Relaxed structures from a DFT study of the aqueous equilibrium [Co(OH)3(H2O)3] ⇌ [Co(OH)4(H2O)2]⁻ + H⁺

They can include metastable forms and fragments. Learned potentials proposed many of the starting structures.

A dissolved species (1 Co, 8 H and 6 O atoms, charge -1, singlet), relaxed in B3LYP-D4 in a continuum of water:
15
pbc="F F F"
Co -0.056 -0.214 0.177
O 0.836 -1.79 0.651
O -0.936 1.56 -0.357
O -1.472 -0.541 1.359
O -1.028 -1.047 -1.24
O 1.429 0.186 -1.176
O 0.956 0.765 1.469
H 0.372 -2.488 0.166
H -0.288 2.231 -0.628
H 1.453 0.111 1.98
H 1.12 0.733 -1.917
H -1.162 -0.2 2.21
H -1.837 -1.404 -0.847
H -1.437 1.347 -1.164
H 2.049 0.751 -0.682

A dissolved species (1 Co, 8 H and 6 O atoms, charge -1, singlet), relaxed in B3LYP-D4 in a continuum of water:
15
pbc="F F F"
Co 0.205 0.183 0.19
O 1.049 1.64 -0.647
O -1.316 1.217 0.725
O -0.782 -0.23 -1.537
O 1.571 -1.032 -0.367
O -0.727 -1.389 1.094
O 1.091 0.563 1.798
H -1.743 -0.276 -1.399
H 2.204 -0.496 -0.865
H -1.098 -2.017 0.453
H 1.939 0.104 1.707
H -1.04 2.144 0.716
H 0.658 1.689 -1.532
H -1.499 -1 1.54
H -0.514 -1.1 -1.876

A dissolved species (1 Co, 4 H and 4 O atoms, charge -1, quintet), relaxed in B3LYP-D4 in a continuum of water:
9
pbc="F F F"
Co -0.004 0 -0.001
O -0.854 -1.653 0.22
O -1.213 1.309 0.571
O 0.481 0.268 -1.79
O 1.581 0.074 0.992
H -0.303 -2.405 -0.05
H -0.857 2.209 0.513
H -0.275 0.266 -2.396
H 1.444 -0.069 1.942

A dissolved species (1 Co, 4 H and 4 O atoms, charge -1, quintet), relaxed in B3LYP-D4 in a continuum of water:
9
pbc="F F F"
Co 0.105 -0.145 0.114
O 1.36 -1.203 -0.773
O -0.886 -1.217 1.276
O 1 1.202 1.075
O -1.043 0.687 -1.116
H -1.537 0.053 -1.659
H 1.877 -0.72 -1.437
H 0.72 2.084 0.785
H -1.596 -0.743 1.735

A dissolved species (1 Co, 4 H and 4 O atoms, charge -1, quintet), relaxed in B3LYP-D4 in a continuum of water:
9
pbc="F F F"
Co 0.073 -0.244 -0.108
O 1.715 -0.642 -0.903
O -0.762 1.142 -1.061
O 0.343 0.258 1.681
O -0.993 -1.777 -0.169
H 2.432 -0.059 -0.607
H -0.539 2.015 -0.7
H -0.327 0.889 1.987
H -1.942 -1.581 -0.121

A dissolved species (1 Co, 6 H and 5 O atoms, charge -1, quintet), relaxed in B3LYP-D4 in a continuum of water:
12
pbc="F F F"
Co 0.17 0.074 0.159
O 0.063 -1.043 1.665
O -1.108 1.428 -0.132
O 0.978 -0.68 -1.402
O 1.687 1.148 0.641
O -1.677 -1.268 -0.588
H 0.88 -1.01 2.185
H -0.691 2.301 -0.176
H 1.878 -0.336 -1.504
H 1.51 1.667 1.44
H -2.331 -0.611 -0.876
H -1.358 -1.669 -1.412

A dissolved species (1 Co, 6 H and 5 O atoms, charge -1, quintet), relaxed in B3LYP-D4 in a continuum of water:
12
pbc="F F F"
Co -0.051 -0.096 0.369
O -0.169 0.058 2.275
O 1.634 0.697 0.082
O -1.555 1.018 -0.014
O -0.345 -1.946 0.221
O 0.04 -0.216 -2.037
H 0.559 -0.411 2.712
H 1.936 1.184 0.864
H -1.974 1.303 0.813
H -0.205 -2.228 -0.697
H 0.831 0.303 -2.253
H -0.701 0.335 -2.336

A dissolved species (1 Co, 4 H and 4 O atoms, charge -1, quintet), relaxed in B3LYP-D4 in a continuum of water:
9
pbc="F F F"
Co 0.083 -0.13 -0.239
O 0.856 -1.827 -0.331
O -1.632 -0.267 0.515
O -0.048 0.566 -1.967
O 1.167 0.995 0.805
H 1.284 -2.095 0.498
H -1.616 -0.131 1.475
H -0.738 1.242 -2.054
H 0.644 1.646 1.299

A dissolved species (1 Co, 4 H and 4 O atoms, charge -1, quintet), relaxed in B3LYP-D4 in a continuum of water:
9
pbc="F F F"
Co -0.001 -0.199 -0.066
O -1.778 -0.031 -0.656
O 0.478 1.413 0.769
O 0.142 -1.604 1.152
O 1.107 -0.554 -1.525
H -2.105 0.873 -0.523
H 1.401 1.426 1.067
H -0.418 -1.503 1.938
H 1.173 0.179 -2.157

A dissolved species (1 Co, 4 H and 4 O atoms, charge -1, quintet), relaxed in B3LYP-D4 in a continuum of water:
9
pbc="F F F"
Co 0.163 0.082 0.25
O -0.779 1.268 -0.866
O 1.968 0.548 0.252
O -0.518 0.188 1.982
O -0.028 -1.68 -0.382
H -1.44 0.798 -1.399
H 2.315 0.765 -0.627
H -1.363 -0.275 2.098
H -0.318 -1.693 -1.308

A dissolved species (1 Co, 6 H and 5 O atoms, charge -1, quintet), relaxed in B3LYP-D4 in a continuum of water:
12
pbc="F F F"
Co 0.126 0.584 -0.054
O 0.992 0.719 1.605
O 0.66 2.272 -0.781
O -1.733 0.696 -0.267
O -0.598 -1.591 0.98
O 1.011 -0.502 -1.348
H 0.645 0.06 2.226
H 1.194 2.12 -1.576
H -1.976 1.305 -0.981
H 0.121 -2.243 0.991
H -1.269 -1.981 0.398
H 0.827 -1.44 -1.192

A dissolved species with 12 outer waters (1 Co, 28 H and 16 O atoms, charge -1, quintet), relaxed in B3LYP-D4 in a continuum of water:
45
pbc="F F F"
Co 0.294 0.317 0.316
O -0.33 -1.448 0.524
O -1.073 1.536 0.748
O 0.784 0.576 -1.473
O 1.749 0.573 1.43
H 0.357 -2.089 0.23
H -0.735 2.456 0.665
H 0.034 0.472 -2.108
H 1.598 0.321 2.368
O -2.578 0.881 2.858
H -2.012 1.195 2.097
H -2.391 1.497 3.582
O -1.444 0.322 -3.133
H -2.08 0.574 -2.421
H -1.562 -0.652 -3.211
O 1.137 -0.246 4.061
H 1.754 -0.914 4.396
H 0.326 -0.753 3.797
O 0.283 4.002 0.44
H 0.992 3.666 -0.165
H -0.162 4.701 -0.062
O -2.71 -1.934 -0.49
H -3.19 -2.55 0.083
H -1.813 -1.792 -0.06
O 2.155 2.907 -1.267
H 1.602 2.11 -1.472
H 2.914 2.503 -0.794
O -3.108 0.813 -0.933
H -3.141 -0.147 -0.729
H -2.406 1.153 -0.322
O 2.988 -0.887 -1.747
H 3.249 -1.002 -2.673
H 2.155 -0.334 -1.764
O -1.124 -1.478 3.137
H -0.828 -1.566 2.195
H -1.707 -0.683 3.118
O 3.99 1.144 0.053
H 3.885 0.461 -0.639
H 3.231 0.945 0.662
O 1.797 -3.035 -0.448
H 2.266 -2.335 -0.965
H 1.492 -3.67 -1.113
O -1.839 -2.456 -3.036
H -2.559 -2.77 -3.604
H -2.236 -2.385 -2.133

A dissolved species with 12 outer waters (1 Co, 28 H and 16 O atoms, charge -1, quintet), relaxed in B3LYP-D4 in a continuum of water:
45
pbc="F F F"
Co 0.551 0.156 -0.356
O -0.05 -1.58 -0.054
O -0.65 1.353 0.468
O 0.601 0.545 -2.176
O 2.266 0.343 0.389
H 0.503 -2.261 -0.498
H -0.414 2.295 0.3
H -0.296 0.501 -2.576
H 2.257 0.189 1.363
O -2.096 0.431 -3.094
H -2.317 1.206 -3.631
H -2.523 0.597 -2.219
O -0.617 0.707 3.108
H -0.666 0.978 2.155
H -1.247 -0.046 3.186
O 0.052 3.984 -0.224
H 0.623 4.4 0.439
H 0.665 3.715 -0.957
O -2.38 -1.454 3.22
H -2.536 -1.598 2.251
H -3.246 -1.213 3.581
O 1.772 -3.313 -1.356
H 2.546 -2.719 -1.187
H 1.976 -4.132 -0.88
O 1.986 -0.087 3.15
H 1.022 0.153 3.191
H 2.013 -1.04 3.319
O 3.786 -1.522 -0.821
H 3.257 -0.809 -0.367
H 4.127 -1.107 -1.627
O 3.76 2.387 -0.47
H 4.552 1.996 -0.87
H 3.239 1.613 -0.116
O -3.029 0.751 -0.517
H -2.169 1.066 -0.104
H -3.709 1.39 -0.257
O -2.623 -1.793 0.522
H -1.65 -1.794 0.285
H -2.94 -0.93 0.171
O 1.687 3.046 -2.208
H 2.501 2.879 -1.678
H 1.272 2.147 -2.281
O -3.974 -3.914 -0.577
H -4.391 -4.366 0.172
H -3.491 -3.152 -0.172

A dissolved species with 12 outer waters (1 Co, 28 H and 16 O atoms, charge -1, quintet), relaxed in B3LYP-D4 in a continuum of water:
45
pbc="F F F"
Co 0.225 0.187 -0.234
O -0.595 -1.482 0.001
O -0.927 1.55 0.277
O 0.61 0.371 -2.067
O 1.762 0.254 0.846
H -0.056 -2.238 -0.33
H -0.527 2.44 0.145
H -0.229 0.269 -2.573
H 1.516 0.031 1.774
O 0.545 3.92 -0.225
H 1.309 3.616 0.319
H 0.8 3.651 -1.138
O 3.95 -0.884 -0.185
H 3.162 -0.448 0.245
H 4.595 -0.171 -0.308
O 0.745 -0.35 3.413
H -0.163 -0.634 3.141
H 0.612 0.48 3.895
O 2.475 -1.594 -2.434
H 1.794 -0.876 -2.397
H 3.099 -1.353 -1.709
O 1.394 2.875 -2.663
H 0.908 3.128 -3.462
H 1.113 1.936 -2.476
O -1.681 -1.273 2.441
H -1.271 -1.476 1.556
H -2.317 -0.556 2.223
O -3.236 0.728 1.241
H -2.407 1.175 0.902
H -3.805 1.431 1.586
O -3.08 -1.052 -0.991
H -2.187 -1.321 -0.652
H -3.376 -0.405 -0.319
O -1.955 0.096 -3.237
H -2.318 0.984 -3.371
H -2.434 -0.257 -2.445
O -2.945 -3.48 3.481
H -2.511 -2.687 3.081
H -3.64 -3.723 2.852
O 1.046 -3.49 -1.072
H 0.571 -4.049 -1.705
H 1.579 -2.864 -1.63
O 2.705 2.773 1.109
H 2.375 1.836 1.028
H 2.775 2.931 2.063

A dissolved species with 12 outer waters (1 Co, 28 H and 16 O atoms, charge -1, quintet), relaxed in B3LYP-D4 in a continuum of water:
45
pbc="F F F"
Co 0.145 -0.233 0.093
O -0.64 -1.912 0.252
O -0.945 1.041 0.959
O 0.293 0.244 -1.72
O 1.823 -0.227 0.902
H -0.06 -2.642 -0.059
H -0.554 1.943 0.9
H -0.582 0.215 -2.172
H 1.761 -0.407 1.866
O 1.199 -3.866 -0.662
H 1.392 -4.533 0.014
H 1.978 -3.25 -0.645
O 1.318 2.695 -1.827
H 0.886 3.182 -2.546
H 0.894 1.785 -1.829
O 3.204 -2.014 -0.624
H 3.073 -1.573 -1.498
H 2.775 -1.381 0.009
O 2.563 -0.633 -2.939
H 1.691 -0.354 -2.558
H 3.098 0.191 -2.91
O -2.327 -2.146 2.313
H -1.686 -2.135 1.549
H -2.037 -1.381 2.856
O -2.325 0.138 -2.727
H -2.757 0.406 -1.872
H -2.554 0.839 -3.355
O -1.206 0.165 3.447
H -1.621 0.82 4.027
H -1.145 0.588 2.539
O -3.34 0.866 -0.31
H -3.802 0.117 0.135
H -2.487 0.965 0.186
O 0.347 3.524 0.628
H -0.259 4.266 0.486
H 0.708 3.315 -0.268
O -4.537 -1.297 0.978
H -5.202 -1.024 1.627
H -3.767 -1.623 1.518
O 3.84 1.863 -2.608
H 4.088 2.317 -3.427
H 2.975 2.262 -2.347
O 1.399 -0.694 3.683
H 0.474 -0.348 3.706
H 1.91 -0.077 4.228

A dissolved species with 12 outer waters (1 Co, 30 H and 17 O atoms, charge -1, quintet), relaxed in B3LYP-D4 in a continuum of water:
48
pbc="F F F"
Co -0.497 0.153 -0.022
O -0.925 -0.759 1.603
O -1.463 1.582 -0.739
O 0.587 -0.741 -1.319
O 0.94 1.157 0.832
O -2.199 -1.117 -0.824
H -0.202 -0.633 2.238
H -1.064 2.462 -0.57
H 1.465 -0.328 -1.464
H 0.533 1.726 1.515
H -3.012 -0.583 -0.749
H -2.026 -1.237 -1.789
O 4.584 -0.726 0.078
H 5.332 -0.186 0.374
H 3.917 -0.668 0.811
O 2.611 -0.575 1.942
H 1.976 0.1 1.556
H 2.883 -0.21 2.797
O -1.07 -1.443 -3.311
H -0.967 -2.42 -3.335
H -0.345 -1.146 -2.697
O 0.716 -3.389 -0.778
H 0.108 -3.484 -0.009
H 0.715 -2.411 -0.963
O 2.172 2.874 -0.695
H 2.898 3.265 -0.185
H 1.741 2.2 -0.077
O -0.335 4.133 -0.049
H -0.443 3.821 0.877
H 0.574 3.861 -0.296
O -2.764 1.067 2.536
H -2.15 0.337 2.27
H -3.337 1.172 1.748
O -1.035 -3.436 1.407
H -1.058 -2.442 1.484
H -1.926 -3.685 1.122
O 3.102 0.491 -1.935
H 2.877 1.382 -1.59
H 3.682 0.094 -1.243
O -3.947 1.06 -0.042
H -4.624 1.592 -0.485
H -3.064 1.411 -0.358
O -0.723 2.915 2.447
H -0.633 3.335 3.315
H -1.512 2.318 2.515
O -0.585 -4.211 -3.021
H -0.121 -3.989 -2.169
H -1.383 -4.691 -2.753

A dissolved species with 12 outer waters (1 Co, 30 H and 17 O atoms, charge -1, quintet), relaxed in B3LYP-D4 in a continuum of water:
48
pbc="F F F"
Co 0.034 -0.37 -0.453
O 0.68 -1.441 0.918
O -1.541 0.68 -0.32
O 0.651 -0.892 -2.204
O 1.277 1.118 -0.321
O -1.499 -2.077 -0.707
H 1.527 -1.134 1.312
H -1.346 1.619 -0.483
H 1.492 -0.446 -2.413
H 1.383 1.423 0.603
H -2.195 -1.702 -1.291
H -1.038 -2.747 -1.261
O -0.757 2.609 -4.08
H -1.59 3.084 -4.22
H -0.505 2.808 -3.143
O 1.546 1.831 2.417
H 0.731 1.601 2.936
H 1.85 2.685 2.758
O -0.078 3.077 -1.477
H 0.52 2.387 -1.059
H 0.304 3.936 -1.244
O -0.639 1.022 3.803
H -0.999 1.705 4.389
H -1.389 0.779 3.199
O 2.931 -0.58 2.43
H 2.554 0.326 2.486
H 2.575 -1.043 3.222
O -3.185 -0.402 -2.218
H -2.719 0.13 -1.527
H -2.565 -0.34 -2.984
O -1.147 -0.167 -4.098
H -1.034 0.81 -4.146
H -0.471 -0.451 -3.427
O 0.246 -3.499 -2.377
H -0.112 -3.706 -3.253
H 0.512 -2.535 -2.424
O -0.498 -2.512 3.035
H -0.12 -2.136 2.187
H -0.611 -3.458 2.863
O 3.154 0.762 -2.157
H 2.524 0.979 -1.412
H 3.104 1.522 -2.755
O -2.625 0.288 2.092
H -3.416 0.843 2.155
H -2.257 0.458 1.18
O 1.697 -1.91 4.572
H 2.153 -2.728 4.82
H 0.89 -2.204 4.079

A dissolved species with 12 outer waters (1 Co, 30 H and 17 O atoms, charge -1, quintet), relaxed in B3LYP-D4 in a continuum of water:
48
pbc="F F F"
Co 1 -0.239 -0.561
O 0.496 -1.281 0.998
O -0.04 1.287 -0.81
O 2.148 -1.038 -1.809
O 2.444 0.683 0.445
O -0.608 -1.248 -1.703
H 1.043 -1.015 1.755
H 0.256 2.049 -0.262
H 3.072 -0.961 -1.503
H 2.6 1.568 0.082
H -1.503 -1.09 -1.321
H -0.519 -2.235 -1.731
O 0.235 -3.917 0.953
H 0.325 -2.918 0.999
H -0.54 -4.127 1.494
O -1.679 4.765 -0.538
H -2.455 4.806 0.04
H -1.851 3.997 -1.146
O 4.659 -0.617 -0.29
H 3.88 -0.121 0.091
H 4.748 -1.405 0.266
O -1.926 -0.581 1.836
H -1.005 -0.856 1.545
H -2.178 -1.216 2.523
O -1.96 2.595 -2.165
H -1.274 2.03 -1.718
H -2.822 2.167 -1.956
O 0.142 2.631 3.248
H 0.799 1.888 3.24
H 0.463 3.243 3.927
O -3.1 -0.88 -0.546
H -3.607 -1.706 -0.569
H -2.762 -0.797 0.39
O 0.566 3.607 0.671
H -0.24 4.073 0.35
H 0.369 3.328 1.595
O -4.365 1.329 -1.528
H -4.814 1.783 -0.799
H -3.974 0.516 -1.12
O 2.091 -3.441 -2.987
H 2.866 -3.914 -2.651
H 2.127 -2.542 -2.551
O 1.883 0.551 2.989
H 2.695 0.546 3.517
H 2.177 0.667 2.03
O -0.314 -3.97 -1.748
H -0.117 -4.061 -0.785
H 0.568 -3.931 -2.188
